Relaxed structures: P4/mmm Ba2Nb5O9(001) on Cmcm SnSe(010)

1 cell of Ba2Nb5O9(001) on 1 of SnSe(010), with [010] along [001]; the film is strained by +2.1% and +1.5% in the plane and −1.0% along its normal. The learned potential PET-MAD placed the film on the substrate, for up to three pairs of terminations. DFT then relaxed up to 6 Å on each side of the interface, with the rest of the substrate held and the rest of the film rigid, and the same atoms of each slab alone.

The interface (2 Ba, 5 Nb, 9 O, 8 Se and 8 Sn atoms), relaxed in r2SCAN+rVV10:
32
Lattice="4.2284 0 0 0 4.2553 0 0 0 48" pbc="T T F"
Sn 0.921 4.089 7.364
Se 3.192 2.057 7.61
Se 1.073 4.179 10.065
Sn 3.019 1.94 10.313
Sn 1.057 2.128 13.301
Se 3.171 0 13.547
Se 1.057 2.128 16.007
Sn 3.171 0 16.253
Sn 1.057 0 19.169
Se 3.171 2.128 19.416
Se 1.057 0 21.875
Sn 3.171 2.128 22.122
Sn 1.107 2.672 24.998
Se 3.219 0.233 25.33
Se 1.106 2.284 27.797
Sn 3.22 0.34 28.093
O 1.111 0.271 30.532
O 3.225 2.392 30.529
Nb 1.111 2.406 30.59
Nb 1.111 0.273 32.568
O 3.226 0.274 32.622
Nb 3.226 2.403 32.568
Nb 1.111 2.404 34.568
O 1.112 0.276 34.7
O 3.226 2.404 34.699
Ba 3.228 0.28 36.533
O 1.109 2.402 36.685
Nb 1.115 2.405 38.649
O 1.117 0.274 38.66
O 3.226 2.406 38.659
Ba 3.238 0.278 40.426
O 1.102 2.398 40.6

The slab of Cmcm SnSe(010) alone (8 Se and 8 Sn atoms), relaxed in r2SCAN+rVV10:
16
Lattice="4.2284 0 0 0 4.2553 0 0 0 34.56" pbc="T T F"
Sn 0.921 4.089 6.936
Se 3.192 2.057 7.182
Se 1.073 4.179 9.637
Sn 3.019 1.94 9.885
Sn 1.057 2.128 12.873
Se 3.171 0 13.119
Se 1.057 2.128 15.579
Sn 3.171 0 15.825
Sn 1.057 0 18.741
Se 3.171 2.128 18.988
Se 1.057 0 21.447
Sn 3.171 2.128 21.694
Sn 1.119 2.477 24.627
Se 3.235 0.13 24.923
Se 1.118 2.253 27.319
Sn 3.235 0.349 27.607

The strained slab of P4/mmm Ba2Nb5O9(001) alone (2 Ba, 5 Nb and 9 O atoms), relaxed in r2SCAN+rVV10:
16
Lattice="4.2284 0 0 0 4.2553 0 0 0 24" pbc="T T F"
O 1.128 0.306 6.982
O 3.241 2.434 6.979
Nb 1.126 2.434 7.08
Nb 1.127 0.307 9.012
Nb 3.241 2.434 9.012
O 3.241 0.306 9.08
Nb 1.126 2.433 11.023
O 1.127 0.306 11.148
O 3.24 2.434 11.146
Ba 3.243 0.309 12.98
O 1.124 2.432 13.132
O 1.131 0.303 15.108
Nb 1.129 2.434 15.096
O 3.24 2.436 15.106
Ba 3.253 0.308 16.873
O 1.117 2.427 17.048

The interface (2 Ba, 5 Nb, 9 O, 8 Se and 8 Sn atoms), relaxed in r2SCAN+rVV10:
32
Lattice="4.2284 0 0 0 4.2553 0 0 0 48" pbc="T T F"
Sn 0.921 4.089 7.167
Se 3.192 2.057 7.413
Se 1.073 4.179 9.868
Sn 3.019 1.94 10.116
Sn 1.057 2.128 13.104
Se 3.171 0 13.35
Se 1.057 2.128 15.81
Sn 3.171 0 16.056
Sn 1.057 0 18.973
Se 3.171 2.128 19.219
Se 1.057 0 21.679
Sn 3.171 2.128 21.925
Sn 1.408 2.139 24.772
Se 3.257 0.009 25.177
Se 1.093 2.137 27.651
Sn 3.532 0.011 27.828
O 0.652 0.014 30.807
Ba 2.596 2.144 30.773
Nb 0.529 0.016 32.687
O 2.7 0.016 32.714
O 0.544 2.143 32.708
O 0.597 0.016 34.682
Ba 2.676 2.142 34.75
O 2.695 0.013 36.642
O 0.582 2.141 36.644
Nb 0.584 0.015 36.775
O 2.697 2.14 38.704
Nb 2.694 0.013 38.797
Nb 0.585 2.132 38.799
Nb 0.59 0.023 40.714
O 2.694 0.014 40.837
O 0.58 2.141 40.836

The strained slab of P4/mmm Ba2Nb5O9(001) alone (2 Ba, 5 Nb and 9 O atoms), relaxed in r2SCAN+rVV10:
16
Lattice="4.2284 0 0 0 4.2553 0 0 0 24" pbc="T T F"
O 0.572 0.021 6.982
Ba 2.697 2.145 7.107
Nb 0.58 0.018 8.908
O 2.691 0.018 8.897
O 0.579 2.147 8.896
O 0.576 0.021 10.874
Ba 2.692 2.146 11.055
O 2.689 0.017 12.858
O 0.576 2.145 12.86
Nb 0.578 0.019 12.991
O 2.692 2.145 14.92
Nb 2.688 0.018 15.013
Nb 0.58 2.137 15.015
Nb 0.584 0.027 16.93
O 2.688 0.018 17.054
O 0.574 2.146 17.052
